Relaxed crystal structures

Ca3Al2TiSi3O13F2 (P-1), relaxed in HSE06:
{"group": "P-1", "cell": {"a": 5.372, "b": 6.994, "c": 14.679, "alpha": 83.98, "beta": 87.23, "gamma": 75.39}, "sites": [["Ca", "2i", 0.1134, 0.4736, 0.7746], ["Ca", "2i", 0.2194, 0.1963, 0.5542], ["Ca", "2i", 0.4396, 0.1414, 0.1126], ["Al", "2i", 0.3327, 0.1677, 0.335], ["Al", "2i", 0.3331, 0.6682, 0.3355], ["Ti", "1a", 0, 0, 0], ["Ti", "1c", 0, 0.5, 0], ["Si", "2i", 0.0893, 0.9766, 0.7672], ["Si", "2i", 0.2479, 0.6873, 0.5612], ["Si", "2i", 0.4219, 0.6451, 0.1105], ["O", "2i", 0.0043, 0.1848, 0.7004], ["O", "2i", 0.0425, 0.1856, 0.4137], ["O", "2i", 0.0963, 0.2271, 0.0218], ["O", "2i", 0.12, 0.0298, 0.8713], ["O", "2i", 0.121, 0.1569, 0.236], ["O", "2i", 0.2127, 0.5122, 0.1073], ["O", "2i", 0.217, 0.6386, 0.4566], ["O", "2i", 0.2962, 0.4946, 0.9144], ["O", "2i", 0.3293, 0.4796, 0.6286], ["O", "2i", 0.3513, 0.8461, 0.0398], ["O", "2i", 0.379, 0.8486, 0.7432], ["O", "2i", 0.4525, 0.6977, 0.2141], ["O", "2i", 0.4575, 0.8211, 0.5651], ["F", "2i", 0.2455, 0.4404, 0.3122], ["F", "2i", 0.4208, 0.8958, 0.3584]]}

CaTiSiO5 (C2/c), relaxed in HSE06:
{"group": "C2/c", "cell": {"a": 6.596, "b": 8.679, "c": 7.043, "beta": 114.01}, "sites": [["Ca", "4e", 0, 0.1716, 0.25], ["Ti", "4b", 0.5, 0, 0.5], ["Si", "4e", 0, 0.1805, 0.75], ["O", "4e", 0, 0.5686, 0.75], ["O", "8f", 0.1866, 0.0638, 0.9073], ["O", "8f", 0.4016, 0.2128, 0.3847]]}

SiF2 (Cmcm), relaxed in HSE06:
{"group": "Cmcm", "cell": {"a": 9.747, "b": 5.841, "c": 4.102}, "sites": [["Si", "4c", 0, 0.1042, 0.25], ["F", "8g", 0.1303, 0.2679, 0.25]]}

Si3F10 (P-1), relaxed in HSE06:
{"group": "P-1", "cell": {"a": 14.196, "b": 8.411, "c": 4.242, "alpha": 90.55, "beta": 90.35, "gamma": 73.78}, "sites": [["Si", "2i", 0.0231, 0.0478, 0.2515], ["Si", "2i", 0.4108, 0.7915, 0.4957], ["Si", "2i", 0.23, 0.3813, 0.0039], ["F", "2i", 0.1394, 0.0059, 0.2531], ["F", "2i", 0.981, 0.244, 0.2549], ["F", "2i", 0.342, 0.9278, 0.7058], ["F", "2i", 0.3472, 0.7081, 0.2861], ["F", "2i", 0.4742, 0.8711, 0.2835], ["F", "2i", 0.48, 0.658, 0.708], ["F", "2i", 0.1629, 0.3033, 0.7973], ["F", "2i", 0.2945, 0.4572, 0.7886], ["F", "2i", 0.2978, 0.2444, 0.2126], ["F", "2i", 0.1645, 0.5203, 0.2165]]}

Si3O2F6 (C2/c), relaxed in HSE06:
{"group": "C2/c", "cell": {"a": 19.121, "b": 9.458, "c": 4.232, "beta": 80.96}, "sites": [["Si", "4e", 0, 0.0644, 0.25], ["Si", "8f", 0.1276, 0.2574, 0.3374], ["O", "8f", 0.0705, 0.1655, 0.1885], ["F", "8f", 0.1781, 0.3379, 0.073], ["F", "8f", 0.0886, 0.3675, 0.5793], ["F", "8f", 0.1728, 0.1572, 0.5196]]}

Si13F42 (Pm), relaxed in HSE06:
{"group": "Pm", "cell": {"a": 5.684, "b": 8.068, "c": 24.549, "beta": 97.56}, "sites": [["Si", "1a", 0.098, 0, 0.009], ["Si", "1b", 0.0898, 0.5, -0.0079], ["Si", "2c", 0.8776, 0.2447, 0.9831], ["Si", "1a", 0.2281, 0, 0.1041], ["F", "1a", 0.3249, 0, 0.9761], ["F", "1b", 0.2843, 0.5, 0.9511], ["F", "1b", 0.2268, 0.5, 0.0528], ["F", "2c", 0.6739, 0.2576, 0.0215], ["F", "2c", 0.7534, 0.2251, 0.9217], ["F", "1a", 1.0043, 0, 0.1357], ["F", "2c", 0.3805, 0.1578, 0.122], ["Si", "1b", 0.2217, 0.5, 0.2876], ["F", "1b", 0.042, 0.5, 0.234], ["F", "1b", 0.0857, 0.5, 0.3388], ["F", "2c", 0.3817, 0.3426, 0.2889], ["Si", "1a", 0.7192, 0, 0.288], ["F", "1a", 0.5177, 0, 0.2385], ["F", "1a", 0.6084, 0, 0.3428], ["F", "2c", 0.8766, 0.1573, 0.2853], ["Si", "1a", 0.3207, 0, 0.4539], ["F", "1a", 0.1387, 0, 0.4005], ["F", "1a", 0.185, 0, 0.5051], ["F", "2c", 0.4795, 0.1578, 0.455], ["Si", "1b", 0.8195, 0.5, 0.4538], ["F", "1b", 0.6261, 0.5, 0.4025], ["F", "1b", 0.6974, 0.5, 0.5071], ["F", "2c", 0.9773, 0.3423, 0.4528], ["Si", "1b", 0.4135, 0.5, 0.6196], ["F", "1b", 0.2318, 0.5, 0.5662], ["F", "1b", 0.2772, 0.5, 0.6707], ["F", "2c", 0.5726, 0.3423, 0.6208], ["Si", "1a", 0.9155, 0, 0.6197], ["F", "1a", 0.7214, 0, 0.5685], ["F", "1a", 0.7944, 0, 0.6731], ["F", "2c", 1.0731, 0.1578, 0.6186], ["Si", "1a", 0.5043, 0, 0.7856], ["F", "1a", 0.3296, 0, 0.731], ["F", "1a", 0.3609, 0, 0.8354], ["F", "2c", 0.6649, 0.1572, 0.7879], ["Si", "1b", 1.0123, 0.5, 0.7854], ["F", "1b", 0.8099, 0.5, 0.736], ["F", "1b", 0.9045, 0.5, 0.8406], ["F", "2c", 1.1695, 0.3425, 0.783]]}

Si13F42 (Pm), relaxed in HSE06:
{"group": "Pm", "cell": {"a": 5.558, "b": 8.091, "c": 24.661, "beta": 97.65}, "sites": [["Si", "1a", 0, 0, 0], ["Si", "1a", 0.1983, 0, 0.3316], ["Si", "1a", 0.3966, 0, 0.722], ["Si", "1a", 0.5575, 0, 0.8155], ["Si", "1a", 0.5978, 0, 0.1653], ["Si", "1a", 0.7925, 0, 0.4989], ["Si", "1b", 0.0988, 0.5, 0.1644], ["Si", "1b", 0.2996, 0.5, 0.4981], ["Si", "1b", 0.389, 0.5, 0.7073], ["Si", "1b", 0.4966, 0.5, 0.997], ["Si", "1b", 0.6954, 0.5, 0.3313], ["Si", "2c", 1.171, 0.2456, 0.6982], ["F", "1a", 0.4065, 0, 0.113], ["F", "1a", 0.4646, 0, 0.2171], ["F", "1a", 0.6118, 0, 0.4448], ["F", "1a", 0.6184, 0, 0.6862], ["F", "1a", 0.6484, 0, 0.5488], ["F", "1a", 0.8431, 0, 0.8227], ["F", "1a", 0.8078, 0, 0.9479], ["F", "1a", 0.8693, 0, 0.0521], ["F", "1a", 1.0014, 0, 0.2803], ["F", "1a", 1.0724, 0, 0.3844], ["F", "1b", 0.1897, 0.5, 0.553], ["F", "1b", 0.3028, 0.5, 0.9453], ["F", "1b", 0.3691, 0.5, 0.0496], ["F", "1b", 0.5366, 0.5, 0.7671], ["F", "1b", 0.5075, 0.5, 0.2784], ["F", "1b", 0.5583, 0.5, 0.3825], ["F", "1b", 0.5827, 0.5, 0.6653], ["F", "1b", 0.9047, 0.5, 0.1126], ["F", "1b", 0.9695, 0.5, 0.2168], ["F", "1b", 1.0925, 0.5, 0.4489], ["F", "2c", 0.1627, 0.1568, -0.0003], ["F", "2c", 0.2607, 0.3428, 0.1642], ["F", "2c", 0.3598, 0.1572, 0.3308], ["F", "2c", 0.4605, 0.343, 0.4956], ["F", "2c", 0.4706, 0.1571, 0.845], ["F", "2c", 0.6598, 0.3432, 0.9966], ["F", "2c", 0.9616, 0.2584, 0.7362], ["F", "2c", 0.7601, 0.1572, 0.1656], ["F", "2c", 0.8583, 0.3429, 0.3322], ["F", "2c", 0.957, 0.1566, 0.5009], ["F", "2c", 1.0446, 0.2288, 0.6369]]}

Si3F10 (Pm), relaxed in HSE06:
{"group": "Pm", "cell": {"a": 5.58, "b": 8.089, "c": 28.499, "beta": 91.02}, "sites": [["Si", "1a", 0.5393, 0, 0.7616], ["Si", "1a", 0.6517, 0, 0.8418], ["Si", "1b", 0.5391, 0.5, 0.7489], ["Si", "2c", 0.3266, 0.2456, 0.7412], ["F", "1a", 0.7786, 0, 0.7309], ["F", "1a", 0.9325, 0, 0.8479], ["F", "1b", 0.6556, 0.5, 0.8002], ["F", "1b", 0.7536, 0.5, 0.7129], ["F", "2c", 0.5501, 0.1571, 0.8671], ["F", "2c", 0.0986, 0.2582, 0.7737], ["F", "2c", 0.2319, 0.2286, 0.6886], ["Si", "1a", -0.0013, 0, 0.0004], ["Si", "1b", 0.4976, 0.5, 0.9977], ["F", "1a", 0.8352, 0, 0.9555], ["F", "1a", 0.8406, 0, 0.0449], ["F", "1b", 0.3297, 0.5, 0.9535], ["F", "1b", 0.3449, 0.5, 0.043], ["F", "2c", 0.1609, 0.1569, 1.0003], ["F", "2c", 0.6602, 0.3432, 0.9972], ["Si", "1a", 0.5129, 0, 0.1422], ["Si", "1b", 0.0134, 0.5, 0.1414], ["F", "1a", 0.3463, 0, 0.0977], ["F", "1a", 0.3567, 0, 0.187], ["F", "1b", 0.8491, 0.5, 0.0966], ["F", "1b", 0.8551, 0.5, 0.1859], ["F", "2c", 0.1749, 0.3428, 0.1415], ["F", "2c", 0.6743, 0.1573, 0.1421], ["Si", "1a", 0.0267, 0, 0.2848], ["Si", "1b", 0.5275, 0.5, 0.2845], ["F", "1a", 0.8631, 0, 0.2399], ["F", "1a", 0.8675, 0, 0.3292], ["F", "1b", 0.3597, 0.5, 0.2402], ["F", "1b", 0.3728, 0.5, 0.3295], ["F", "2c", 0.1882, 0.1572, 0.2851], ["F", "2c", 0.6889, 0.3428, 0.2842], ["Si", "1a", 0.5417, 0, 0.4276], ["Si", "1b", 0.0389, 0.5, 0.4275], ["F", "1a", 0.3716, 0, 0.3836], ["F", "1a", 0.3895, 0, 0.473], ["F", "1b", 0.8792, 0.5, 0.3821], ["F", "1b", 0.8758, 0.5, 0.4713], ["F", "2c", 0.7029, 0.1573, 0.4269], ["F", "2c", 0.2007, 0.3429, 0.4283], ["Si", "1a", 0.0496, 0, 0.5709], ["Si", "1b", 0.5574, 0.5, 0.5703], ["F", "1a", 0.8973, 0, 0.5245], ["F", "1a", 0.8804, 0, 0.6137], ["F", "1b", 0.4198, 0.5, 0.6174], ["F", "1b", 0.3762, 0.5, 0.5281], ["F", "2c", 0.7189, 0.3429, 0.5682], ["F", "2c", 0.2124, 0.1567, 0.5726]]}

Si3F10 (P1), relaxed in HSE06:
{"group": "P1", "cell": {"a": 5.647, "b": 8.149, "c": 22.153, "alpha": 87.03, "beta": 92.62, "gamma": 90.02}, "sites": [["Si", "1a", 0.1075, 0.9961, 0.0157], ["Si", "1a", 0.1101, 0.4954, 0.0099], ["Si", "1a", 0.9095, 0.2478, 0.9867], ["Si", "1a", 0.8929, 0.7467, 1.0053], ["F", "1a", 0.3325, -0.0163, 0.9755], ["F", "1a", 0.2027, 1.0076, 0.0839], ["F", "1a", 0.3235, 0.5199, 0.9659], ["F", "1a", 0.2225, 0.4661, 0.0766], ["F", "1a", 0.6646, 0.2481, 0.0194], ["F", "1a", 0.6996, 0.7335, 0.0554], ["F", "1a", 0.8484, 0.2494, 0.9159], ["F", "1a", 0.7549, 0.7632, 0.9413], ["Si", "1a", 0.0186, 0.2129, 0.2268], ["F", "1a", 0.846, 0.2066, 0.2798], ["F", "1a", 0.8739, 0.223, 0.1651], ["F", "1a", 0.1806, 0.3672, 0.2311], ["F", "1a", 0.1755, 0.055, 0.231], ["Si", "1a", 0.5085, 0.7125, 0.2248], ["F", "1a", 0.3889, 0.7043, 0.2869], ["F", "1a", 0.3142, 0.7176, 0.1726], ["F", "1a", 0.6654, 0.8697, 0.2193], ["F", "1a", 0.6695, 0.5585, 0.2202], ["Si", "1a", 0.0561, 0.6873, 0.4092], ["F", "1a", 0.9006, 0.6788, 0.4656], ["F", "1a", 0.8927, 0.6973, 0.3504], ["F", "1a", 0.2165, 0.8429, 0.4108], ["F", "1a", 0.2141, 0.5304, 0.4099], ["Si", "1a", 0.5501, 0.1878, 0.41], ["F", "1a", 0.4082, 0.1802, 0.4688], ["F", "1a", 0.3731, 0.1941, 0.3538], ["F", "1a", 0.7085, 0.3445, 0.4082], ["F", "1a", 0.7105, 1.0324, 0.4091], ["Si", "1a", 0.0887, 0.1594, 0.5932], ["F", "1a", 0.9435, 0.1482, 0.6514], ["F", "1a", 0.9156, 0.1739, 0.5363], ["F", "1a", 0.2516, 0.3138, 0.5943], ["F", "1a", 0.2436, 1.0019, 0.5906], ["Si", "1a", 0.583, 0.6621, 0.5925], ["F", "1a", 0.4284, 0.6566, 0.6491], ["F", "1a", 0.418, 0.665, 0.5341], ["F", "1a", 0.7401, 0.8195, 0.5919], ["F", "1a", 0.7457, 0.5072, 0.5948], ["Si", "1a", 0.121, 0.6272, 0.7755], ["F", "1a", 0.9971, 0.6079, 0.8369], ["F", "1a", 0.9318, 0.6553, 0.7225], ["F", "1a", 0.2924, 0.777, 0.7772], ["F", "1a", 0.2656, 0.4683, 0.7661], ["Si", "1a", 0.6073, 0.1349, 0.7769], ["F", "1a", 0.4361, 0.1352, 0.8301], ["F", "1a", 0.4604, 0.1194, 0.7162], ["F", "1a", 0.7525, 0.2977, 0.774], ["F", "1a", 0.7823, 0.987, 0.7871]]}

Si3F10 (P21), relaxed in HSE06:
{"group": "P2_1", "cell": {"a": 7.71, "b": 6.302, "c": 22.301, "beta": 103.99}, "sites": [["Si", "2a", 0.126, 0, 0.0478], ["Si", "2a", 0.8767, 0.235, 0.0285], ["F", "2a", 0.1357, 0.8776, 0.111], ["F", "2a", 0.3026, 0.1372, 0.0561], ["F", "2a", 0.7028, 0.0928, 0.0067], ["F", "2a", 0.8657, 0.3505, 0.0908], ["Si", "2a", 0.8159, 0.0848, 0.2295], ["F", "2a", 0.8245, 0.9413, 0.2871], ["F", "2a", 0.7804, 0.9466, 0.1699], ["F", "2a", -0.0027, 0.2038, 0.2372], ["F", "2a", 0.6619, 0.2496, 0.2237], ["Si", "2a", 0.3048, 0.5774, 0.2315], ["F", "2a", 0.3775, 0.4357, 0.2894], ["F", "2a", 0.2582, 0.4361, 0.1724], ["F", "2a", 0.4504, 0.7419, 0.2252], ["F", "2a", 0.134, 0.6958, 0.2391], ["Si", "2a", 0.439, 0.082, 0.4104], ["F", "2a", 0.4724, 0.9398, 0.4692], ["F", "2a", 0.3968, 0.9398, 0.3514], ["F", "2a", 0.6092, 0.217, 0.4117], ["F", "2a", 0.2771, 0.2316, 0.4091], ["Si", "2a", 0.9344, 0.5822, 0.41], ["F", "2a", 0.9837, 0.4422, 0.4693], ["F", "2a", 0.8942, 0.4381, 0.3515], ["F", "2a", 0.0942, 0.7318, 0.4083], ["F", "2a", 0.7659, 0.7176, 0.4109]]}

Si3F10 (C2), relaxed in HSE06:
{"group": "C2", "cell": {"a": 44.728, "b": 5.665, "c": 8.037, "beta": 86.76}, "sites": [["Si", "4c", 0.0131, 0.02, 0.8664], ["Si", "4c", 0.0131, 1.15, 0.3666], ["F", "4c", 0.0416, 0.1847, 0.8788], ["F", "4c", 0.0247, 0.7596, 0.8277], ["F", "4c", 0.0252, 0.4092, 0.3274], ["F", "4c", 0.0415, 0.9835, 0.3808], ["Si", "4c", 0.1148, 0.1546, 0.5378], ["F", "4c", 0.1135, -0.0133, 0.6918], ["F", "4c", 0.0863, 0.3134, 0.545], ["F", "4c", 0.1137, 0.4877, 0.8839], ["F", "4c", 0.1433, 0.312, 0.5389], ["Si", "4c", 0.1136, 0.652, 0.0396], ["F", "4c", 0.1144, 0.4968, 0.1995], ["F", "4c", 0.0845, 0.8037, 0.0489], ["F", "4c", 0.1158, 1.0029, 0.3757], ["F", "4c", 0.1416, 0.816, 0.0264], ["Si", "4c", 0.2049, 0.6542, 0.5144], ["F", "4c", 0.2334, 0.3107, 1.0064], ["F", "4c", 0.2052, 0.4971, 0.6735], ["F", "4c", 0.2046, 0.9972, 0.8545], ["F", "4c", 0.1763, 0.8118, 0.5233], ["Si", "4c", 0.2046, 0.1545, 0.0136], ["F", "4c", 0.2333, -0.1857, 0.5036], ["F", "4c", 0.2042, -0.0064, 0.1711], ["F", "4c", 0.2049, 0.4935, 0.3569], ["F", "4c", 0.1764, 0.3157, 0.0225]]}
